Relaxed structures from a DFT study of C on O's site in a stack of amorphous HfO2 between W(110) electrodes with 6.2 more O per nm²

They can include metastable forms and reference structures, such as a clean host or a free molecule. Learned potentials proposed many of the starting structures, and made any amorphous part.

A periodic cell (CHf52O117W80), relaxed in r2SCAN:
250
Lattice="10.3903 0 0 -0.9665 10.9352 0 -1.0394 0.0606 28.8357" pbc="T T T"
W 0.094 1.899 0.032
W 7.851 2.435 0.018
W 5.134 3.249 -0.003
W 7.648 5.257 0.033
W 7.112 10.686 0.023
W 2.491 3.927 0.055
W -0.146 4.672 0.302
W 0.826 8.381 2.147
W 5.914 9.727 2.149
W 3.231 10.437 2.128
W 1.549 0.17 2.179
W 9.295 0.851 2.219
W 6.614 1.532 2.211
W 3.967 2.221 2.165
W 1.332 2.875 2.236
W 6.4 4.262 2.215
W 3.737 4.949 2.225
W 8.785 6.361 2.237
W 6.153 7.002 2.186
W 3.502 7.707 2.178
W 8.573 9.042 2.175
W 9.039 3.567 2.275
W 1.082 5.666 2.265
W 5.383 0.51 4.404
W 7.796 2.579 4.437
W 4.934 5.98 4.438
W 7.36 8.029 4.448
W 4.682 8.714 4.408
W 7.097 10.743 4.42
W 2.733 1.166 4.454
W 0.098 1.87 4.466
W 5.146 3.243 4.452
W 2.514 3.915 4.458
W -0.155 4.6 4.464
W 7.575 5.293 4.477
W 2.284 6.663 4.454
W -0.392 7.344 4.477
W 2.012 9.391 4.453
W -0.634 10.068 4.456
W 9.181 0.923 6.583
W 6.583 1.53 6.61
W 3.527 7.649 6.647
W 5.914 9.69 6.616
W 3.902 2.203 6.698
W 1.272 2.837 6.725
W 6.347 4.263 6.714
W 3.744 4.897 6.717
W 1.042 5.548 6.654
W 8.801 6.29 6.737
W 6.173 6.991 6.704
W 0.842 8.315 6.677
W 3.231 10.394 6.657
W 1.505 0.108 6.828
W 9.015 3.588 6.76
W 8.602 9.034 6.808
C -1.243 10.785 8.08
W 5.439 0.577 8.699
W 2.294 6.535 8.666
W 7.806 2.531 8.844
W 2.144 9.317 8.842
W 7.101 10.67 8.793
W 5.134 3.096 8.947
W 2.427 3.693 8.928
W 4.992 6.05 8.901
W 4.84 8.67 8.896
W 0.267 1.689 9.014
W -0.218 7.058 8.952
W 7.413 7.923 9.029
W -0.161 4.384 9.09
W 7.563 5.306 9.059
W 2.873 0.971 9.173
W -0.342 9.571 9.422
O 5.487 10.37 10.129
O 8.638 1.212 10.219
O 8.387 3.909 10.343
O 7.916 9.524 10.329
O 3.416 6.298 10.387
O 3.687 3.583 10.471
O 5.852 4.857 10.457
O 3.419 8.895 10.495
O 0.485 3.108 10.65
O 7.839 6.723 10.67
O 0.163 6.452 10.932
O 3.183 0.742 11.149
Hf 1.833 7.72 11.376
O -0.03 8.915 11.521
Hf 6.76 3.065 11.575
Hf 3.911 10.629 11.699
Hf 4.068 5.096 11.908
Hf 7.055 10.701 11.871
O 6.37 1.13 11.967
Hf 0.609 10.794 12.05
Hf 9.095 7.373 12.144
O -0.449 0.404 12.425
O 5.47 9.406 12.506
Hf -0.041 2.602 12.559
O 2.612 6.459 12.739
O 2.318 9.409 12.657
O 8.304 2.695 12.833
O 5.447 3.728 12.942
O 7.963 9.028 12.923
O 1.725 1.728 13.003
O 2.947 4.037 13.249
O 5.209 6.258 13.239
O 0.061 6.745 13.57
O 4.275 0.524 13.729
O -0.023 4.237 13.743
O 7.843 6.607 13.668
Hf 6.191 7.991 13.749
O 0.313 10.009 14.087
O 7.784 0.277 14.203
Hf 1.685 5.401 14.2
Hf 3.267 2.248 14.255
Hf 8.756 10.343 14.534
O -0.375 1.599 14.563
Hf 2.283 9.907 14.699
Hf 5.474 4.892 14.774
Hf 8.079 2.312 14.886
O 7.376 4.233 14.887
Hf 9.151 5.709 14.935
O 4.551 8.814 14.944
O 7.188 8.982 15.306
O 1.969 3.347 15.541
O 3.504 5.615 15.509
O 4.692 3.104 15.557
O 2.377 0.837 15.654
O 2.188 8.126 15.8
Hf 5.602 10.372 15.846
O 0.646 5.716 15.927
O 5.846 6.731 15.851
O -1.059 7.685 15.999
O 6.733 1.473 16.18
Hf 0.607 1.964 16.364
O 9.246 3.068 16.393
O 3.547 10.557 16.409
O -0.548 0.04 16.479
Hf 3.939 7.453 16.612
O 8.249 5.639 16.852
Hf 7.474 7.594 16.949
Hf 2.816 4.379 17.237
Hf 0.669 7.476 17.176
O 0.658 9.6 17.383
Hf 5.474 2.483 17.469
O 6.207 9.341 17.461
Hf 2.991 0.153 17.635
O 4.886 4.515 17.719
O 2.582 6.37 17.708
O 0.862 3.484 17.803
O 3.479 2.186 17.948
Hf 9.235 4.309 18.056
O 7.309 3.326 18.181
O 1.098 1.055 18.295
O -0.017 5.913 18.457
O 8.688 8.306 18.533
Hf -1.096 10.29 18.454
O 5.825 0.687 18.617
O 4.097 8.502 18.551
O 6.542 6.849 18.734
O 8.458 0.158 19.039
O 1.236 7.898 19.175
O 2.498 4.385 19.309
Hf 6.153 4.903 19.346
Hf 5.769 9.839 19.428
O 2.327 10.745 19.55
Hf 7.731 1.975 19.734
O -0.779 2.746 19.704
Hf 1.445 2.667 19.73
O 5.633 2.858 19.799
O 8.152 5.195 19.756
Hf 1.283 5.894 20
Hf 2.768 8.614 20.105
Hf 8.118 7.21 20.191
Hf 4.682 1.164 20.406
O -0.614 9.985 20.36
O 6.684 8.628 20.84
O 3.091 2.3 20.942
O 4.215 9.935 20.863
O 6.87 0.667 20.972
O 2.85 6.704 21.019
O -0.378 6.847 21.014
O 0.808 4.173 21.163
O 5.831 5.285 21.228
O 0.843 1.503 21.583
O 7.77 2.982 21.637
O 1.795 9.241 21.837
Hf 0.102 10.302 22.097
Hf -0.602 3.036 22.193
O 7.74 6.916 22.413
O 4.853 1.155 22.475
O 4.117 8.124 22.804
Hf 6.906 1.378 22.944
Hf 2.444 2.317 22.941
Hf 6.975 4.902 22.867
Hf 6.111 8.166 22.912
Hf 3.476 10.076 22.877
Hf 3.32 6.19 23.013
Hf -0.567 6.766 23.007
O 9.121 4.816 23.052
O 2.65 0.263 23.234
O 8.936 1.304 23.194
O -0.907 8.913 23.18
O 5.712 10.165 23.327
O 3.027 4.221 23.45
O 1.407 6.732 23.485
O 5.412 6.155 23.585
O 6.286 3.212 23.694
O 0.61 2.656 23.848
O 0.801 0.119 24.94
O 3.636 10.184 24.903
O 3.025 2.079 24.982
O 6.193 8.188 24.992
O 6.779 1.173 25.101
Hf -0.759 1.406 25.11
O -0.845 7.027 25.061
O 7.253 5.293 25.162
O 3.336 6.369 25.193
O 1.098 8.977 25.192
Hf -0.974 9.162 25.293
O 7.826 10.444 25.255
Hf 1.832 10.979 25.383
O 8.684 3.143 25.454
O 0.952 4.941 25.536
Hf 5.776 10.134 25.648
Hf 2.805 4.022 25.66
O 4.822 4.326 25.733
Hf 1.423 7.005 25.705
Hf 6.508 3.13 25.76
Hf 5.472 6.317 25.795
Hf -1.169 5.05 26.164
O -0.056 0.926 27.339
O 0.063 6.562 27.266
O 2.802 0.078 27.388
O 5.249 2.237 27.435
O 2.446 2.911 27.436
O 7.291 4.039 27.417
O 4.748 7.543 27.366
O -0.66 9.028 27.371
O 4.569 10.315 27.412
O 2.104 8.16 27.453
O 6.993 9.553 27.461
O -0.291 3.705 27.616
W 1.683 1.207 28.727
W -1.272 7.37 28.731
W 6.449 7.907 28.737
W 3.72 8.708 28.722
W 1.061 9.413 28.744
W -1.671 10.228 28.722
W 4.429 0.519 28.755
W 4.084 5.95 28.817
W 1.434 6.628 28.819
